Relaxed structures from a DFT study of Ti(OiPr)4 adsorbed on 4H-SiC(0001), with one H on each top Si atom

They can include metastable forms and reference structures, such as a clean host or a free molecule. Learned potentials proposed many of the starting structures, and made any amorphous part.

A slab (C88H66O4Si76Ti), relaxed in r2SCAN+rVV10 with the first 57 atoms held:
235
Lattice="13.4033 0 0 -6.7016 11.6076 0 0 0 35" pbc="T T F"
H 0 0 5
H 5.291 0.611 5
H 10.582 1.222 5
H 2.469 1.833 5
H 7.76 2.444 5
H -0.353 3.055 5
H 4.938 3.666 5
H 10.229 4.277 5
H 2.116 4.887 5
H 7.407 5.498 5
H -0.705 6.109 5
H 4.585 6.72 5
H -3.527 7.331 5
H 1.764 7.942 5
H 7.054 8.553 5
H -1.058 9.164 5
H 4.233 9.775 5
H -3.88 10.386 5
H 1.411 10.997 5
C 0 0 6.098
C 5.291 0.611 6.098
C 10.582 1.222 6.098
C 2.469 1.833 6.098
C 7.76 2.444 6.098
C -0.353 3.055 6.098
C 4.938 3.666 6.098
C 10.229 4.277 6.098
C 2.116 4.887 6.098
C 7.407 5.498 6.098
C -0.705 6.109 6.098
C 4.585 6.72 6.098
C -3.527 7.331 6.098
C 1.764 7.942 6.098
C 7.054 8.553 6.098
C -1.058 9.164 6.098
C 4.233 9.775 6.098
C -3.88 10.386 6.098
C 1.411 10.997 6.098
Si 3.527 0.407 6.729
Si 8.818 1.018 6.729
Si 0.705 1.629 6.729
Si 5.996 2.24 6.729
Si 11.287 2.851 6.729
Si 3.175 3.462 6.729
Si 8.465 4.073 6.729
Si 0.353 4.684 6.729
Si 5.644 5.295 6.729
Si -2.469 5.906 6.729
Si 2.822 6.517 6.729
Si 8.113 7.128 6.729
Si 0 7.738 6.729
Si 5.291 8.349 6.729
Si -2.822 8.96 6.729
Si 2.469 9.571 6.729
Si -5.644 10.182 6.729
Si -0.353 10.793 6.729
Si 4.938 11.404 6.729
C 3.527 0.407 8.617
C 8.818 1.018 8.617
C 0.706 1.629 8.617
C 5.997 2.24 8.617
C 11.287 2.851 8.617
C 3.175 3.462 8.617
C 8.466 4.073 8.617
C 0.353 4.684 8.617
C 5.644 5.295 8.617
C -2.469 5.906 8.617
C 2.822 6.517 8.617
C 8.113 7.128 8.617
C 0 7.738 8.617
C 5.291 8.35 8.617
C -2.822 8.96 8.617
C 2.469 9.571 8.617
C -5.643 10.182 8.617
C -0.352 10.793 8.617
C 4.938 11.404 8.617
Si 0.001 0 9.246
Si 5.291 0.611 9.245
Si 10.582 1.222 9.246
Si 2.469 1.833 9.246
Si 7.76 2.444 9.245
Si -0.353 3.055 9.245
Si 4.938 3.666 9.245
Si 10.229 4.277 9.245
Si 2.117 4.888 9.245
Si 7.407 5.499 9.246
Si -0.705 6.109 9.245
Si 4.586 6.721 9.245
Si -3.527 7.331 9.245
Si 1.764 7.942 9.245
Si 7.054 8.553 9.246
Si -1.058 9.164 9.245
Si 4.233 9.775 9.246
Si -3.88 10.386 9.246
Si 1.412 10.997 9.246
C 0.001 0 11.13
C 5.291 0.611 11.128
C 10.582 1.222 11.13
C 2.469 1.833 11.13
C 7.76 2.444 11.129
C -0.352 3.055 11.128
C 4.939 3.666 11.128
C 10.229 4.277 11.129
C 2.117 4.888 11.128
C 7.407 5.499 11.129
C -0.705 6.109 11.129
C 4.586 6.72 11.128
C -3.526 7.331 11.128
C 1.764 7.942 11.128
C 7.055 8.553 11.129
C -1.058 9.164 11.128
C 4.234 9.775 11.13
C -3.88 10.386 11.129
C 1.412 10.997 11.13
Si 1.764 0.203 11.767
Si 7.054 0.815 11.762
Si 12.346 1.426 11.763
Si 4.233 2.037 11.762
Si 9.524 2.647 11.763
Si 1.411 3.259 11.762
Si 6.702 3.869 11.763
Si -1.411 4.48 11.764
Si 3.88 5.091 11.763
Si 9.171 5.702 11.763
Si 1.059 6.313 11.763
Si 6.349 6.925 11.765
Si -1.764 7.535 11.764
Si 3.528 8.146 11.762
Si -4.585 8.756 11.763
Si 0.706 9.367 11.762
Si 5.998 9.978 11.766
Si -2.116 10.59 11.762
Si 3.176 11.2 11.766
C 1.765 0.204 13.662
C 7.054 0.815 13.655
C 12.345 1.427 13.652
C 4.234 2.038 13.655
C 9.524 2.648 13.656
C 1.411 3.26 13.654
C 6.702 3.869 13.655
C -1.41 4.481 13.657
C 3.88 5.091 13.654
C 9.172 5.702 13.655
C 1.059 6.313 13.656
C 6.349 6.924 13.656
C -1.763 7.535 13.656
C 3.527 8.146 13.652
C -4.585 8.756 13.652
C 0.706 9.367 13.654
C 5.999 9.978 13.656
C -2.115 10.59 13.653
C 3.176 11.2 13.662
Si 13.401 0.001 14.279
Si 5.29 0.611 14.27
Si 10.585 1.224 14.271
Si 2.47 1.836 14.268
Si 7.76 2.444 14.271
Si -0.352 3.053 14.271
Si 4.939 3.667 14.27
Si 10.229 4.277 14.272
Si 2.117 4.888 14.271
Si 7.408 5.499 14.269
Si -0.705 6.11 14.272
Si 4.584 6.722 14.272
Si -3.528 7.333 14.271
Si 1.765 7.943 14.27
Si 7.057 8.553 14.282
Si -1.058 9.165 14.27
Si 4.238 9.771 14.274
Si -3.878 10.381 14.273
Si 1.409 10.996 14.268
H 13.382 0.011 15.765
H 5.288 0.61 15.762
H 10.591 1.234 15.763
H 2.477 1.857 15.759
H 7.761 2.442 15.763
H -0.35 3.05 15.762
H 4.94 3.669 15.762
H 10.226 4.278 15.763
H 2.118 4.887 15.762
H 7.415 5.491 15.759
H -0.704 6.11 15.763
H 4.568 6.726 15.76
H -3.528 7.333 15.762
H 1.764 7.944 15.76
H 7.065 8.544 15.768
H -1.056 9.167 15.762
H 4.248 9.757 15.763
H -3.863 10.364 15.76
H 1.392 10.996 15.759
H 1.982 0.225 17.197
H 3.179 11.122 17.214
H 5.851 6.09 17.469
H 8.153 6.955 17.856
O -5.926 10.384 17.935
H 2.942 8.764 17.955
O 5.754 8.006 18.117
H 1.442 9.672 18.226
C -5.062 11.479 18.179
H 0.017 1.292 18.284
C 3.238 10.875 18.282
C 6.083 6.654 18.383
H -3.353 10.192 18.445
C 2.488 9.577 18.526
O 4.606 10.717 18.599
C 7.57 6.53 18.674
H 8.339 0.623 18.783
H 7.855 5.482 18.795
Ti 6.047 9.656 18.79
C 0.898 1.009 18.863
H 9.958 1.336 18.89
H 1.543 1.884 18.966
C -3.858 11.003 18.973
H 3.555 0.21 19.125
C 9.374 0.433 19.075
H 4.162 6.252 19.278
C 5.22 6.131 19.518
H 7.817 7.068 19.593
H 2.524 9.317 19.588
H 5.417 5.071 19.697
H 0.57 0.704 19.862
H -4.18 10.631 19.95
H 9.4 0.214 20.145
H 5.437 6.685 20.434
O 6.471 9.54 20.532
H 11.814 0.054 21.372
C 6.375 9.98 21.869
H 4.236 10.208 21.866
H 7.258 10.605 22.068
C 5.122 10.816 22.062
H 5.532 8.146 22.616
H 7.304 8.174 22.598
C 6.411 8.771 22.788
H 5.067 11.195 23.084
H 6.416 9.082 23.833

A slab (C88H66O4Si76Ti), relaxed in r2SCAN+rVV10 with the first 57 atoms held:
235
Lattice="13.4033 0 0 -6.7016 11.6076 0 0 0 35" pbc="T T F"
H 0 0 5
H 5.291 0.611 5
H 10.582 1.222 5
H 2.469 1.833 5
H 7.76 2.444 5
H -0.353 3.055 5
H 4.938 3.666 5
H 10.229 4.277 5
H 2.116 4.887 5
H 7.407 5.498 5
H -0.705 6.109 5
H 4.585 6.72 5
H -3.527 7.331 5
H 1.764 7.942 5
H 7.054 8.553 5
H -1.058 9.164 5
H 4.233 9.775 5
H -3.88 10.386 5
H 1.411 10.997 5
C 0 0 6.098
C 5.291 0.611 6.098
C 10.582 1.222 6.098
C 2.469 1.833 6.098
C 7.76 2.444 6.098
C -0.353 3.055 6.098
C 4.938 3.666 6.098
C 10.229 4.277 6.098
C 2.116 4.887 6.098
C 7.407 5.498 6.098
C -0.705 6.109 6.098
C 4.585 6.72 6.098
C -3.527 7.331 6.098
C 1.764 7.942 6.098
C 7.054 8.553 6.098
C -1.058 9.164 6.098
C 4.233 9.775 6.098
C -3.88 10.386 6.098
C 1.411 10.997 6.098
Si 3.527 0.407 6.729
Si 8.818 1.018 6.729
Si 0.705 1.629 6.729
Si 5.996 2.24 6.729
Si 11.287 2.851 6.729
Si 3.175 3.462 6.729
Si 8.465 4.073 6.729
Si 0.353 4.684 6.729
Si 5.644 5.295 6.729
Si -2.469 5.906 6.729
Si 2.822 6.517 6.729
Si 8.113 7.128 6.729
Si 0 7.738 6.729
Si 5.291 8.349 6.729
Si -2.822 8.96 6.729
Si 2.469 9.571 6.729
Si -5.644 10.182 6.729
Si -0.353 10.793 6.729
Si 4.938 11.404 6.729
C 3.527 0.407 8.617
C 8.818 1.018 8.617
C 0.705 1.629 8.617
C 5.996 2.24 8.617
C 11.287 2.851 8.617
C 3.175 3.462 8.617
C 8.465 4.073 8.617
C 0.353 4.684 8.617
C 5.644 5.295 8.617
C -2.469 5.906 8.617
C 2.822 6.517 8.617
C 8.112 7.128 8.617
C 0 7.738 8.617
C 5.291 8.349 8.617
C -2.822 8.96 8.617
C 2.469 9.571 8.617
C -5.644 10.182 8.617
C -0.353 10.793 8.617
C 4.938 11.404 8.617
Si 0 0 9.245
Si 5.291 0.611 9.245
Si 10.581 1.222 9.246
Si 2.469 1.833 9.245
Si 7.76 2.444 9.246
Si -0.353 3.055 9.245
Si 4.938 3.666 9.246
Si 10.229 4.276 9.245
Si 2.117 4.887 9.246
Si 7.407 5.498 9.246
Si -0.705 6.109 9.245
Si 4.585 6.72 9.246
Si -3.527 7.331 9.245
Si 1.763 7.942 9.245
Si 7.054 8.553 9.245
Si -1.058 9.164 9.245
Si 4.233 9.775 9.245
Si -3.88 10.386 9.245
Si 1.411 10.996 9.245
C 0 0 11.129
C 5.291 0.611 11.128
C 10.581 1.222 11.13
C 2.469 1.832 11.128
C 7.76 2.444 11.13
C -0.353 3.054 11.129
C 4.938 3.666 11.13
C 10.229 4.276 11.129
C 2.117 4.887 11.128
C 7.407 5.498 11.129
C -0.705 6.109 11.128
C 4.585 6.72 11.129
C -3.528 7.331 11.128
C 1.763 7.942 11.128
C 7.054 8.553 11.129
C -1.058 9.164 11.128
C 4.233 9.775 11.129
C -3.88 10.386 11.129
C 1.411 10.996 11.13
Si 1.764 0.204 11.764
Si 7.054 0.815 11.763
Si 12.345 1.425 11.763
Si 4.232 2.036 11.763
Si 9.523 2.648 11.764
Si 1.412 3.258 11.764
Si 6.701 3.869 11.764
Si -1.41 4.48 11.764
Si 3.879 5.091 11.767
Si 9.171 5.702 11.763
Si 1.059 6.312 11.763
Si 6.348 6.924 11.764
Si -1.764 7.535 11.76
Si 3.526 8.146 11.763
Si -4.585 8.756 11.763
Si 0.705 9.367 11.764
Si 5.996 9.978 11.763
Si -2.117 10.59 11.762
Si 3.175 11.2 11.763
C -1.765 7.535 13.65
C 1.763 0.203 13.656
C 7.054 0.815 13.655
C 12.345 1.425 13.656
C 4.232 2.035 13.653
C 9.524 2.648 13.658
C 1.411 3.257 13.654
C 6.701 3.869 13.658
C -1.409 4.48 13.657
C 3.879 5.091 13.658
C 9.172 5.702 13.655
C 1.06 6.312 13.652
C 6.349 6.924 13.655
C 3.526 8.146 13.653
C -4.585 8.756 13.657
C 0.705 9.367 13.658
C 5.996 9.978 13.655
C -2.117 10.59 13.654
C 3.175 11.2 13.656
Si 0 -0.001 14.272
Si 5.29 0.611 14.27
Si 10.582 1.221 14.272
Si 2.469 1.834 14.273
Si 7.759 2.444 14.272
Si -0.35 3.054 14.27
Si 4.935 3.664 14.273
Si 10.231 4.278 14.272
Si 2.115 4.886 14.284
Si 7.408 5.499 14.269
Si -0.703 6.113 14.268
Si 4.584 6.721 14.275
Si -3.525 7.331 14.27
Si 1.764 7.938 14.273
Si 7.054 8.552 14.272
Si -1.06 9.163 14.268
Si 4.233 9.773 14.269
Si -3.88 10.386 14.272
Si 1.41 10.997 14.268
H 13.401 -0.001 15.763
H 5.292 0.61 15.762
H 10.582 1.219 15.764
H 2.47 1.834 15.763
H 7.758 2.443 15.764
H -0.349 3.045 15.761
H 4.931 3.645 15.761
H 10.231 4.28 15.764
H 2.106 4.881 15.769
H 7.418 5.503 15.761
H -0.703 6.133 15.754
H 4.577 6.739 15.76
H -3.522 7.329 15.762
H 1.765 7.931 15.764
H 7.053 8.551 15.763
H -1.07 9.16 15.758
H 4.239 9.772 15.761
H -3.878 10.385 15.763
H 1.409 11.005 15.759
H 5.578 5.187 17.23
H -0.786 4.666 17.416
H 2.51 9.546 17.392
H 0.164 8.853 17.817
H -1.514 6.969 17.947
O 3.739 5.518 18.007
H 5.44 7.551 17.986
O 0.806 5.703 18.114
H 0.376 10.587 18.115
C 5.137 5.424 18.207
C -0.463 5.128 18.36
C 2.157 9.399 18.423
C 0.651 9.588 18.459
C -1.457 6.214 18.733
H 6.799 6.699 18.743
C 5.71 6.751 18.678
H 5.025 3.349 18.779
O 2.484 8.078 18.795
H -2.454 5.791 18.878
Ti 2.338 6.293 18.87
H 2.707 11.398 19.018
H 0.37 3.288 19.113
C 5.44 4.282 19.163
H 6.518 4.159 19.289
H 3.968 10.183 19.293
C 2.893 10.368 19.33
C -0.358 4.041 19.416
H 0.28 9.456 19.479
H -1.324 3.553 19.559
H -1.149 6.704 19.66
H 5.317 7.008 19.666
H 4.992 4.483 20.139
H -0.034 4.466 20.369
H 2.554 10.251 20.362
O 2.39 5.83 20.611
H 3.713 7.965 21.533
H 1.161 8.059 21.454
C 2.362 6.34 21.929
H 0.221 6.625 21.911
H 4.513 6.473 22.063
C 1.124 7.199 22.127
C 3.641 7.111 22.211
H 2.309 5.472 22.601
H 3.652 7.479 23.239
H 1.063 7.564 23.154

A slab (C88H66O4Si76Ti), relaxed in r2SCAN+rVV10 with the first 57 atoms held:
235
Lattice="13.4033 0 0 -6.7016 11.6076 0 0 0 35" pbc="T T F"
H 0 0 5
H 5.291 0.611 5
H 10.582 1.222 5
H 2.469 1.833 5
H 7.76 2.444 5
H -0.353 3.055 5
H 4.938 3.666 5
H 10.229 4.277 5
H 2.116 4.887 5
H 7.407 5.498 5
H -0.705 6.109 5
H 4.585 6.72 5
H -3.527 7.331 5
H 1.764 7.942 5
H 7.054 8.553 5
H -1.058 9.164 5
H 4.233 9.775 5
H -3.88 10.386 5
H 1.411 10.997 5
C 0 0 6.098
C 5.291 0.611 6.098
C 10.582 1.222 6.098
C 2.469 1.833 6.098
C 7.76 2.444 6.098
C -0.353 3.055 6.098
C 4.938 3.666 6.098
C 10.229 4.277 6.098
C 2.116 4.887 6.098
C 7.407 5.498 6.098
C -0.705 6.109 6.098
C 4.585 6.72 6.098
C -3.527 7.331 6.098
C 1.764 7.942 6.098
C 7.054 8.553 6.098
C -1.058 9.164 6.098
C 4.233 9.775 6.098
C -3.88 10.386 6.098
C 1.411 10.997 6.098
Si 3.527 0.407 6.729
Si 8.818 1.018 6.729
Si 0.705 1.629 6.729
Si 5.996 2.24 6.729
Si 11.287 2.851 6.729
Si 3.175 3.462 6.729
Si 8.465 4.073 6.729
Si 0.353 4.684 6.729
Si 5.644 5.295 6.729
Si -2.469 5.906 6.729
Si 2.822 6.517 6.729
Si 8.113 7.128 6.729
Si 0 7.738 6.729
Si 5.291 8.349 6.729
Si -2.822 8.96 6.729
Si 2.469 9.571 6.729
Si -5.644 10.182 6.729
Si -0.353 10.793 6.729
Si 4.938 11.404 6.729
C 3.527 0.407 8.617
C 8.818 1.018 8.617
C 0.705 1.629 8.617
C 5.996 2.24 8.617
C 11.287 2.851 8.617
C 3.175 3.462 8.617
C 8.465 4.073 8.617
C 0.353 4.684 8.617
C 5.644 5.295 8.617
C -2.469 5.906 8.617
C 2.821 6.517 8.617
C 8.113 7.127 8.617
C 0 7.738 8.617
C 5.291 8.349 8.616
C -2.822 8.96 8.617
C 2.469 9.571 8.617
C -5.644 10.182 8.617
C -0.353 10.793 8.617
C 4.938 11.404 8.617
Si 0 0 9.245
Si 5.291 0.611 9.246
Si 10.582 1.222 9.245
Si 2.469 1.833 9.245
Si 7.76 2.444 9.246
Si -0.353 3.055 9.245
Si 4.938 3.666 9.247
Si 10.229 4.276 9.245
Si 2.116 4.888 9.246
Si 7.407 5.498 9.245
Si -0.705 6.109 9.246
Si 4.585 6.72 9.245
Si -3.527 7.331 9.245
Si 1.763 7.942 9.246
Si 7.054 8.553 9.245
Si -1.058 9.164 9.245
Si 4.232 9.775 9.245
Si -3.88 10.386 9.245
Si 1.411 10.997 9.245
C 0 0 11.129
C 5.29 0.611 11.129
C 10.582 1.222 11.129
C 2.469 1.833 11.129
C 7.759 2.444 11.13
C -0.353 3.054 11.129
C 4.938 3.666 11.131
C 10.229 4.276 11.128
C 2.116 4.888 11.13
C 7.407 5.497 11.128
C -0.705 6.109 11.13
C 4.585 6.72 11.127
C -3.527 7.331 11.127
C 1.763 7.942 11.129
C 7.054 8.553 11.127
C -1.059 9.164 11.129
C 4.232 9.775 11.128
C -3.88 10.386 11.129
C 1.411 10.997 11.129
Si 1.764 0.204 11.764
Si 7.054 0.814 11.763
Si 12.345 1.426 11.764
Si 4.232 2.037 11.764
Si 9.524 2.647 11.763
Si 1.411 3.258 11.764
Si 6.701 3.87 11.766
Si -1.411 4.48 11.763
Si 3.88 5.092 11.767
Si 9.171 5.702 11.762
Si 1.058 6.313 11.767
Si 6.349 6.923 11.761
Si -1.764 7.535 11.763
Si 3.527 8.146 11.763
Si -4.585 8.757 11.761
Si 0.705 9.367 11.763
Si 5.995 9.979 11.762
Si -2.116 10.59 11.764
Si 3.174 11.2 11.763
C 6.349 6.923 13.648
C 1.763 0.203 13.657
C 7.054 0.814 13.655
C 12.345 1.425 13.658
C 4.232 2.037 13.655
C 9.524 2.647 13.655
C 1.411 3.257 13.653
C 6.702 3.87 13.661
C -1.412 4.479 13.655
C 3.879 5.093 13.658
C 9.171 5.702 13.654
C 1.058 6.313 13.661
C -1.765 7.536 13.655
C 3.527 8.146 13.652
C -4.585 8.757 13.652
C 0.705 9.368 13.654
C 5.995 9.978 13.655
C -2.116 10.59 13.658
C 3.174 11.2 13.656
Si 5.29 0.613 14.272
Si 10.581 1.221 14.272
Si 2.469 1.834 14.271
Si 7.761 2.442 14.269
Si -0.351 3.055 14.271
Si 4.935 3.667 14.277
Si 10.228 4.277 14.271
Si 2.116 4.885 14.28
Si 7.408 5.502 14.273
Si -0.708 6.109 14.269
Si 4.587 6.723 14.275
Si -3.528 7.331 14.269
Si 1.766 7.944 14.274
Si 7.054 8.55 14.262
Si -1.057 9.163 14.271
Si 4.231 9.773 14.272
Si -3.881 10.384 14.271
Si 1.41 10.996 14.271
Si -6.702 11.606 14.271
H 7.06 8.546 15.748
H 5.292 0.616 15.764
H 10.581 1.222 15.763
H 2.468 1.834 15.763
H 7.77 2.429 15.76
H -0.35 3.058 15.763
H 4.924 3.662 15.765
H 10.225 4.277 15.763
H 2.115 4.868 15.767
H 7.416 5.518 15.763
H -0.727 6.106 15.76
H 4.601 6.742 15.759
H -3.531 7.333 15.761
H 1.772 7.964 15.761
H -1.054 9.16 15.763
H 4.226 9.77 15.763
H -3.885 10.381 15.763
H 1.409 10.995 15.762
H 6.702 11.603 15.764
H 0.941 6.426 17.248
H 6.766 3.812 17.272
H 5.938 9.571 17.428
O 2.855 6.257 17.881
H 7.475 7.648 17.874
O 5.67 5.344 18.009
H 4.67 2.912 18.239
C 1.485 6.396 18.203
C 6.421 4.17 18.251
H 1.202 4.271 18.418
H 1.62 8.544 18.351
H -5.211 9.193 18.363
C 6.032 9.151 18.439
H 8.242 5.266 18.621
O 4.996 8.204 18.595
C 7.389 8.483 18.572
Ti 4.46 6.489 18.703
C 5.535 3.107 18.877
C 1.241 7.705 18.937
H 6.086 2.174 19.009
C 1.017 5.183 18.989
C 7.634 4.5 19.104
H 0.175 7.857 19.116
H -0.052 5.248 19.202
H 8.251 3.612 19.255
H 4.842 10.71 19.335
H 6.582 11.05 19.306
C 5.833 10.269 19.448
H 7.521 8.097 19.587
H 5.176 3.445 19.853
H 1.561 5.117 19.934
H 1.756 7.697 19.902
H 7.314 4.873 20.081
O 4.242 6.153 20.46
H 5.926 9.877 20.464
H 4.155 7.891 21.534
H 6.462 6.997 21.634
C 4.314 6.816 21.709
H 2.233 6.442 22.152
C 5.695 6.611 22.307
H 5.878 5.546 22.467
C 3.211 6.286 22.609
H 3.348 5.216 22.774
H 5.783 7.127 23.265
H 3.226 6.794 23.576

The free adsorbate (C12H28O4Ti), relaxed in r2SCAN+rVV10:
45
C12H28O4Ti
Ti 0.197 0.008 -0.799
C -3.338 -0.214 -1.246
C -2.642 1.134 -1.338
C -3.308 2.187 -0.468
O -1.289 1.014 -0.952
H -2.82 -0.954 -1.857
H -3.337 -0.561 -0.209
H -4.373 -0.139 -1.585
H -2.657 1.473 -2.383
H -3.312 1.863 0.574
H -2.768 3.132 -0.535
H -4.339 2.351 -0.785
C 1.6 -3.285 -0.964
C 0.126 -3.012 -1.218
C -0.747 -3.436 -0.048
O -0.063 -1.638 -1.488
H 2.2 -2.942 -1.807
H 1.924 -2.753 -0.067
H 1.778 -4.352 -0.819
H -0.19 -3.555 -2.12
H -1.795 -3.21 -0.252
H -0.651 -4.507 0.14
H -0.442 -2.896 0.851
C 0.618 -0.877 3.195
C 0.535 0.329 2.275
C -0.749 1.115 2.469
O 0.649 -0.105 0.937
H 0.613 -0.564 4.24
H -0.238 -1.534 3.027
H 1.531 -1.441 3.003
H 1.393 0.988 2.476
H -1.611 0.472 2.275
H -0.796 1.959 1.779
H -0.819 1.492 3.491
C 3.659 1.297 -0.62
C 2.493 1.837 -1.431
C 1.804 3.001 -0.736
O 1.572 0.795 -1.684
H 4.411 2.072 -0.455
H 4.129 0.461 -1.139
H 3.301 0.943 0.35
H 2.862 2.176 -2.409
H 2.489 3.842 -0.61
H 0.941 3.336 -1.314
H 1.457 2.693 0.255
